Relaxed structures: P63/mcm Zr5Si3(10-10) on Fm-3m Co2MnSi(110)

1 cell of Zr5Si3(10-10) on 2 of Co2MnSi(110), with [0001] along [001]; the film is strained by +0.4% and −1.3% in the plane and +0.4% along its normal. The learned potential PET-MAD placed the film on the substrate, for up to three pairs of terminations. DFT then relaxed up to 6 Å on each side of the interface, with the rest of the substrate held and the rest of the film rigid, and the same atoms of each slab alone.

The strained slab of P63/mcm Zr5Si3(10-10) alone (12 Si and 20 Zr atoms), relaxed in r2SCAN+rVV10:
32
Lattice="0 5.573 0 -7.8814 0 0 0 0 25.6" pbc="T T F"
Si -6.375 2.784 6.668
Si -1.614 5.57 6.668
Zr -3.995 1.39 7.037
Zr -3.994 4.175 7.038
Zr -1.051 2.783 7.53
Zr -6.939 5.569 7.532
Si -3.098 2.782 9.314
Si -4.891 5.569 9.314
Zr -5.948 2.783 9.36
Zr -2.041 5.569 9.359
Zr -1.059 2.784 11.101
Zr -6.932 5.57 11.1
Zr -3.995 1.389 11.638
Zr -3.994 4.175 11.638
Si -6.403 2.785 12.034
Si -1.588 5.572 12.033
Si -2.463 2.784 13.566
Si -5.529 5.568 13.567
Zr -0.055 1.389 13.963
Zr -0.055 4.175 13.963
Zr -4.996 2.78 14.501
Zr -2.996 5.568 14.502
Zr -2.037 2.781 16.227
Zr -5.954 5.568 16.229
Si -7.042 2.782 16.288
Si -0.949 5.568 16.288
Zr -4.997 2.788 18.082
Zr -2.99 5.57 18.089
Zr -0.056 1.39 18.555
Zr -0.053 4.179 18.555
Si -5.547 0 18.919
Si -2.443 2.785 18.919

The interface (24 Co, 12 Mn, 24 Si and 20 Zr atoms), relaxed in r2SCAN+rVV10:
80
Lattice="0 5.573 0 -7.8814 0 0 0 0 38.4" pbc="T T F"
Si -5.911 0 7.26
Si -1.97 0 7.26
Co -3.941 1.393 7.26
Co 0 1.393 7.26
Mn -5.911 2.787 7.26
Mn -1.97 2.787 7.26
Co -3.941 4.18 7.26
Co 0 4.18 7.26
Mn -3.941 0 9.23
Mn 0 0 9.23
Co -5.911 1.393 9.23
Co -1.97 1.393 9.23
Si -3.941 2.787 9.23
Si 0 2.787 9.23
Co -5.911 4.18 9.23
Co -1.97 4.18 9.23
Si -5.911 0 11.201
Si -1.97 0 11.201
Co -3.941 1.393 11.201
Co 0 1.393 11.201
Mn -5.911 2.787 11.201
Mn -1.97 2.787 11.201
Co -3.941 4.18 11.201
Co 0 4.18 11.201
Mn -7.88 0.003 13.163
Co -5.91 1.389 13.179
Co -1.973 1.385 13.158
Si -7.878 2.794 13.175
Si -3.944 2.779 13.174
Co -5.913 4.184 13.179
Co -1.968 4.188 13.158
Mn -3.943 5.57 13.163
Co -7.871 1.38 15.131
Co -3.932 1.357 15.146
Mn -5.911 2.786 15.145
Mn -1.97 2.786 15.081
Co -3.952 4.192 15.13
Co -0.009 4.216 15.147
Si -5.911 0 15.177
Si -1.971 0 15.169
Si -7.839 2.765 17.01
Si -3.984 2.808 17.01
Co -1.976 1.502 17.068
Co -1.965 4.072 17.066
Mn -7.871 0.107 17.236
Co -5.839 1.415 17.172
Co -5.984 4.158 17.172
Mn -3.952 5.466 17.233
Zr -3.016 1.441 19.332
Zr -0.934 4.128 19.331
Zr -5.915 2.785 19.526
Zr -5.914 5.571 19.615
Si -0.417 1.349 20.108
Si -3.532 4.219 20.111
Si -4.425 1.396 21.684
Si -7.405 4.175 21.684
Zr -1.974 2.785 22.059
Zr -1.974 5.572 22.062
Zr -6.93 1.39 22.61
Zr -4.901 4.18 22.611
Zr -3.936 1.392 24.369
Si -1.109 1.393 24.368
Si -2.841 4.178 24.369
Zr -0.011 4.176 24.369
Zr -6.917 1.391 26.134
Zr -4.912 4.179 26.136
Zr -1.974 0 26.68
Zr -1.973 2.785 26.679
Si -4.372 1.393 27.062
Si -7.458 4.178 27.062
Si -0.442 1.391 28.615
Si -3.507 4.176 28.614
Zr -5.915 5.571 28.949
Zr -5.916 2.783 28.95
Zr -2.973 1.391 29.562
Zr -0.975 4.179 29.562
Zr -7.745 1.393 31.218
Si -5.03 1.391 31.231
Si -6.802 4.178 31.234
Zr -4.084 4.181 31.215

The strained slab of P63/mcm Zr5Si3(10-10) alone (12 Si and 20 Zr atoms), relaxed in r2SCAN+rVV10:
32
Lattice="0 5.573 0 -7.8814 0 0 0 0 25.6" pbc="T T F"
Zr -3.084 1.385 6.856
Zr -0.872 4.172 6.856
Zr -5.918 2.778 7.33
Zr -5.919 5.565 7.33
Si -0.47 1.385 7.488
Si -3.486 4.172 7.488
Si -4.4 1.385 9.236
Si -7.438 4.171 9.236
Zr -1.978 2.778 9.557
Zr -1.978 5.565 9.558
Zr -6.952 1.385 10.111
Zr -4.886 4.171 10.111
Zr -3.94 1.385 11.887
Si -1.113 1.386 11.886
Si -2.845 4.171 11.887
Zr -0.015 4.169 11.887
Zr -6.921 1.384 13.653
Zr -4.916 4.172 13.655
Zr -1.977 2.779 14.197
Zr -1.978 5.566 14.198
Si -4.376 1.387 14.58
Si -7.462 4.172 14.58
Si -0.446 1.384 16.133
Si -3.511 4.169 16.133
Zr -5.92 2.776 16.469
Zr -5.919 5.564 16.468
Zr -2.977 1.384 17.08
Zr -0.979 4.172 17.081
Zr -7.749 1.386 18.737
Si -5.034 1.384 18.749
Zr -4.088 4.174 18.733
Si -6.806 4.171 18.752

The interface (24 Co, 12 Mn, 24 Si and 20 Zr atoms), relaxed in r2SCAN+rVV10:
80
Lattice="0 5.573 0 -7.8814 0 0 0 0 38.4" pbc="T T F"
Si -5.911 0 7.225
Si -1.97 0 7.225
Co -3.941 1.393 7.225
Co 0 1.393 7.225
Mn -5.911 2.787 7.225
Mn -1.97 2.787 7.225
Co -3.941 4.18 7.225
Co 0 4.18 7.225
Mn -3.941 0 9.195
Mn 0 0 9.195
Co -5.911 1.393 9.195
Co -1.97 1.393 9.195
Si -3.941 2.787 9.195
Si 0 2.787 9.195
Co -5.911 4.18 9.195
Co -1.97 4.18 9.195
Si -5.911 0 11.165
Si -1.97 0 11.165
Co -3.941 1.393 11.165
Co 0 1.393 11.165
Mn -5.911 2.787 11.165
Mn -1.97 2.787 11.165
Co -3.941 4.18 11.165
Co 0 4.18 11.165
Mn -0.001 0 13.126
Co -5.916 1.399 13.149
Co -1.967 1.393 13.135
Si -3.945 2.78 13.126
Co -5.915 4.189 13.137
Co -1.969 4.181 13.134
Mn -3.944 5.567 13.118
Si -7.88 2.787 13.155
Si -1.964 0.002 15.117
Co -0.007 1.345 15.111
Co -3.946 1.354 15.07
Mn -5.918 2.831 15.131
Mn -1.968 2.793 15.101
Co -3.942 4.181 15.092
Co -0.007 4.242 15.136
Si -5.923 5.558 15.151
Si -3.951 2.698 16.921
Si -7.836 2.771 16.865
Co -5.912 1.396 17.021
Co -1.961 1.45 17.104
Co -2.019 4.135 17.132
Mn -3.905 5.539 17.066
Co -5.839 4.075 17.404
Mn -7.863 5.562 17.439
Si -2.045 0.317 19.087
Si -3.762 3.828 19.122
Zr -4.95 0.892 19.289
Zr -0.851 3.228 19.299
Zr -5.842 3.497 20.949
Zr -7.859 0.594 20.968
Zr -2.908 2.064 21.436
Zr -2.9 4.853 21.531
Si -5.319 0.711 21.948
Si -0.493 3.399 21.955
Si -1.373 0.689 23.437
Si -4.441 3.428 23.432
Zr -6.844 4.843 23.847
Zr -6.847 2.056 23.873
Zr -3.907 0.66 24.387
Zr -1.904 3.45 24.388
Si -5.981 0.665 26.155
Zr -0.926 0.664 26.155
Zr -4.882 3.448 26.155
Si -7.712 3.45 26.156
Zr -3.915 0.664 27.899
Zr -1.896 3.451 27.901
Zr -6.845 2.057 28.476
Zr -6.847 4.843 28.478
Si -1.396 0.668 28.83
Si -4.415 3.452 28.831
Si -5.318 0.665 30.453
Si -0.49 3.451 30.456
Zr -2.907 2.061 30.765
Zr -2.905 4.843 30.762
Zr -0.01 0.666 31.191
Zr -5.801 3.45 31.194

The strained slab of P63/mcm Zr5Si3(10-10) alone (12 Si and 20 Zr atoms), relaxed in r2SCAN+rVV10:
32
Lattice="0 5.573 0 -7.8814 0 0 0 0 25.6" pbc="T T F"
Zr -3.864 1.387 6.844
Si -1.134 1.386 6.811
Si -2.822 4.175 6.811
Zr -0.091 4.173 6.844
Zr -6.929 1.387 8.51
Zr -4.908 4.173 8.51
Zr -1.978 2.78 9.096
Zr -1.977 5.566 9.097
Si -4.396 1.387 9.46
Si -7.441 4.173 9.46
Si -0.438 1.388 11.011
Si -3.517 4.173 11.011
Zr -5.918 2.78 11.406
Zr -5.918 5.567 11.406
Zr -2.979 1.384 11.946
Zr -0.976 4.175 11.947
Zr -7.88 1.389 13.715
Si -5.053 1.389 13.714
Si -6.784 4.174 13.715
Zr -3.954 4.172 13.715
Zr -2.987 1.388 15.459
Zr -0.968 4.175 15.46
Zr -5.917 2.781 16.035
Zr -5.919 5.568 16.037
Si -0.468 1.392 16.389
Si -3.487 4.176 16.39
Si -4.39 1.39 18.012
Si -7.443 4.176 18.015
Zr -1.979 2.785 18.324
Zr -1.977 5.567 18.322
Zr -6.963 1.39 18.751
Zr -4.873 4.175 18.753
